Relaxed surfaces of SiFe4Ti3Te2 (P3m1)

Miller indices refer to the conventional cell with roughly a = 4.1 Å, c = 10.0 Å. A slab's termination, or an adsorbate's site, needn't be the most stable one. Unless it was free, the lattice is the bulk crystal's, which may come from another functional.

A (0001) slab (8 Fe, 2 Si, 4 Te and 6 Ti atoms), relaxed in r2SCAN+rVV10 with the first 10 atoms held:
20
Lattice="4.0405 0 0 -2.0202 3.4992 0 0 0 33.3279" pbc="T T F"
Te 2.02 1.166 12.382
Ti 0 0 14.06
Fe 2.02 1.166 14.874
Te 0 2.333 15.82
Ti 2.02 1.166 17.508
Fe 0 2.333 18.391
Si 0 0 19.056
Fe 2.02 1.166 19.879
Ti 0 2.333 20.748
Fe 0 0 21.535
Ti 2.02 1.166 7.409
Fe 0 2.333 8.28
Si 0 0 8.861
Fe 2.02 1.166 9.683
Ti 0 2.333 10.588
Fe 0 0 11.376
Te 2.02 1.166 22.54
Ti 0 0 24.25
Fe 2.02 1.166 25.027
Te 0 2.333 25.946

A (11-20) slab (24 Fe, 6 Si, 12 Te and 18 Ti atoms), relaxed in r2SCAN+rVV10:
60
Lattice="6.9983 0 0 0 10.1579 0 0 0 24.8012" pbc="T T F"
Te 4.616 3.305 7.108
Te 2.245 6.818 7.075
Ti 2.248 1.572 7.355
Ti 6.959 5.042 7.42
Fe 4.736 0.723 7.484
Fe 6.916 2.354 7.531
Fe 4.644 5.849 7.483
Ti 4.626 8.585 7.492
Fe 2.283 9.443 7.499
Si 6.993 10.144 7.483
Ti 3.599 5.109 9.227
Fe 3.481 2.391 9.339
Fe 1.147 5.891 9.285
Ti 1.227 8.525 9.327
Fe 1.185 0.759 9.414
Ti 5.84 1.673 9.423
Te 1.216 3.426 9.358
Te 5.867 6.866 9.38
Fe 5.818 9.408 9.407
Si 3.505 10.126 9.415
Te 2.362 6.826 11.349
Fe 4.674 0.749 11.404
Ti 2.348 1.644 11.399
Fe 0.018 2.428 11.409
Te 4.66 3.437 11.367
Ti 0.019 5.089 11.374
Fe 4.708 5.916 11.402
Ti 4.679 8.52 11.419
Fe 2.344 9.42 11.401
Si 0.011 10.082 11.407
Fe 1.175 0.749 13.397
Ti 5.848 1.644 13.402
Fe 3.517 2.428 13.392
Te 1.161 3.437 13.434
Ti 3.518 5.089 13.427
Fe 1.209 5.916 13.399
Ti 1.18 8.52 13.382
Fe 5.843 9.42 13.4
Si 3.51 10.082 13.394
Te 5.861 6.826 13.452
Fe 4.684 0.759 15.387
Ti 2.341 1.673 15.378
Te 4.715 3.426 15.443
Te 2.368 6.866 15.422
Fe 2.319 9.408 15.394
Si 0.006 10.126 15.386
Fe 6.98 2.391 15.463
Fe 4.646 5.891 15.516
Ti 4.726 8.525 15.474
Ti 0.1 5.109 15.574
Fe 1.237 0.723 17.317
Fe 3.417 2.354 17.27
Fe 1.145 5.849 17.318
Ti 1.126 8.585 17.309
Fe 5.782 9.443 17.302
Si 3.493 10.144 17.318
Ti 5.747 1.572 17.447
Ti 3.46 5.042 17.381
Te 1.117 3.305 17.693
Te 5.744 6.818 17.726

A (0001) slab (8 Fe, 2 Si, 4 Te and 6 Ti atoms), relaxed in r2SCAN+rVV10 with the first 10 atoms held:
20
Lattice="4.0405 0 0 -2.0202 3.4992 0 0 0 33.3374" pbc="T T F"
Fe 0 2.333 11.68
Si 0 0 12.345
Fe 2.02 1.166 13.169
Ti 0 2.333 14.038
Fe 0 0 14.824
Te 2.02 1.166 15.83
Ti 0 0 17.508
Fe 2.02 1.166 18.322
Te 0 2.333 19.267
Ti 2.02 1.166 20.955
Ti 0 0 7.398
Fe 2.02 1.166 8.215
Te 0 2.333 9.09
Ti 2.02 1.166 10.786
Fe 0 2.333 21.84
Si 0 0 22.518
Fe 2.02 1.166 23.344
Ti 0 2.333 24.217
Fe 0 0 24.919
Te 2.02 1.166 25.956

A (10-11) slab (16 Fe, 4 Si, 8 Te and 12 Ti atoms), relaxed in r2SCAN+rVV10 with the first 16 atoms held:
40
Lattice="4.0405 0 0 2.0202 10.7437 0 0 0 27.1611" pbc="T T F"
Te 2.02 1.323 11.525
Te 4.04 4.953 11.542
Si 2.02 8.392 11.493
Fe 2.02 3.679 12.337
Fe 2.02 10.736 12.3
Fe 4.04 7.384 12.379
Ti 4.04 9.613 13.147
Ti 4.04 2.53 13.174
Ti 2.02 6.169 13.194
Fe 2.02 8.411 13.967
Te 4.04 0.183 14.833
Si 4.04 7.253 14.801
Te 2.02 3.814 14.85
Fe 4.04 2.539 15.645
Fe 4.04 9.597 15.609
Fe 2.02 6.244 15.687
Fe 2.02 10.616 7.674
Te 4.04 2.452 8.103
Te 2.02 6.113 8.186
Si 4.04 9.595 8.34
Fe 2.02 1.149 8.989
Fe 4.04 4.827 9.011
Fe 2.02 8.534 9.045
Ti 2.02 3.662 9.798
Ti 4.04 0.079 9.886
Ti 4.04 7.275 9.862
Fe 4.04 9.534 10.69
Ti 2.02 1.381 16.502
Ti 4.04 5.013 16.469
Ti 2.02 8.496 16.465
Fe 4.04 7.257 17.304
Si 2.02 6.163 18.111
Te 4.04 2.65 18.195
Te 4.04 9.789 18.219
Fe 2.02 8.453 18.829
Fe 4.04 5.083 18.87
Fe 2.02 1.41 18.963
Ti 2.02 4.044 19.698
Ti 4.04 7.254 19.699
Ti 4.04 0.276 19.772

A (10-13) slab (40 Fe, 10 Si, 20 Te and 30 Ti atoms), relaxed in r2SCAN+rVV10 with the first 36 atoms held:
100
Lattice="8.0809 0 0 2.0202 14.6075 0 0 0 26.8663" pbc="T T F"
Ti 2.02 1.022 11.279
Ti 6.061 1.022 11.279
Te 4.04 12.786 11.695
Te 8.081 12.786 11.695
Fe 2.02 11.249 11.784
Fe 6.061 11.249 11.784
Ti 4.04 9.864 12.03
Ti 8.081 9.864 12.03
Fe 2.02 8.422 12.217
Fe 6.061 8.422 12.217
Si 4.04 7.011 12.436
Si 8.081 7.011 12.436
Fe 2.02 5.71 12.769
Fe 6.061 5.71 12.769
Ti 4.04 4.258 12.946
Ti 8.081 4.258 12.946
Te 4.04 1.408 13.355
Te 8.081 1.408 13.355
Fe 4.04 14.519 13.486
Fe 8.081 14.519 13.486
Ti 2.02 13.115 13.712
Ti 6.061 13.115 13.712
Te 2.02 10.272 14.129
Te 6.061 10.272 14.129
Fe 4.04 8.735 14.217
Fe 8.081 8.735 14.217
Ti 2.02 7.35 14.463
Ti 6.061 7.35 14.463
Fe 4.04 5.907 14.65
Fe 8.081 5.907 14.65
Si 2.02 4.496 14.869
Si 6.061 4.496 14.869
Fe 4.04 3.195 15.202
Fe 8.081 3.195 15.202
Ti 2.02 1.743 15.379
Ti 6.061 1.743 15.379
Si 3.999 12.002 7.748
Si 8.122 12.004 7.747
Fe 2.022 13.311 7.761
Fe 6.061 10.821 8.035
Ti 3.951 9.365 8.124
Ti 8.17 9.372 8.121
Fe 2.02 10.784 8.051
Te 4.038 6.539 8.271
Te 8.083 6.554 8.269
Fe 2.023 5.04 8.805
Fe 6.058 5.046 8.801
Ti 4.041 3.669 8.921
Ti 8.08 3.743 8.929
Te 4.041 0.752 9.144
Te 8.081 0.915 9.06
Fe 3.974 13.791 9.321
Fe 8.148 13.791 9.322
Ti 6.061 12.453 9.512
Ti 2.02 12.392 9.731
Fe 4.051 10.916 9.839
Fe 8.07 10.917 9.839
Si 2.02 9.504 10.05
Si 6.061 9.541 10.033
Fe 4.043 8.253 10.324
Fe 8.078 8.254 10.326
Ti 2.018 6.736 10.449
Ti 6.063 6.744 10.45
Te 2.025 3.911 10.952
Te 6.056 3.916 10.951
Fe 4.041 2.447 11.063
Fe 8.08 2.471 11.088
Te 4.041 13.48 15.796
Te 8.081 13.479 15.796
Fe 6.06 12.032 15.964
Fe 2.021 12.054 15.957
Ti 4.035 10.577 16.235
Ti 8.086 10.574 16.24
Te 4.039 7.712 16.531
Te 8.083 7.715 16.541
Fe 2.026 6.212 16.66
Fe 6.055 6.214 16.662
Ti 8.081 4.862 16.916
Ti 4.04 4.832 16.962
Si 4.041 2.029 17.139
Fe 2.007 3.371 17.104
Fe 6.074 3.371 17.105
Si 8.081 1.991 17.238
Fe 2.044 0.706 17.609
Fe 6.037 0.707 17.608
Ti 6.061 13.836 17.81
Ti 2.021 14.014 17.818
Fe 4.033 9.426 18.229
Fe 8.089 9.43 18.235
Te 6.06 11.011 18.415
Te 2.021 11.066 18.392
Ti 6.048 8.045 18.481
Ti 2.032 8.07 18.481
Fe 8.082 3.691 18.875
Fe 4.039 3.464 18.976
Fe 4.039 1.283 19.186
Te 2.083 5.245 19.178
Te 5.997 5.237 19.181
Ti 1.761 2.269 19.313
Ti 6.318 2.266 19.313
